Relaxed crystal structures

AsP (R3m), relaxed in r2SCAN+D4:
{"group": "R3m", "cell": {"a": 3.625, "c": 10.029}, "sites": [["As", "3a", 0, 0, 0], ["P", "3a", 0, 0, 0.4533]]}

GaCl (Fm-3m), relaxed in r2SCAN+D4:
{"group": "Fm-3m", "cell": {"a": 6.027}, "sites": [["Ga", "4a", 0, 0, 0], ["Cl", "4b", 0.5, 0.5, 0.5]]}

GeS (R3m), relaxed in r2SCAN+D4:
{"group": "R3m", "cell": {"a": 3.733, "c": 10.326}, "sites": [["Ge", "3a", 0, 0, 0], ["S", "3a", 0, 0, 0.4559]]}

LaN (R3m), relaxed in r2SCAN+D4:
{"group": "R3m", "cell": {"a": 3.75, "c": 9.162}, "sites": [["La", "3a", 0, 0, 0], ["N", "3a", 0, 0, 0.4723]]}
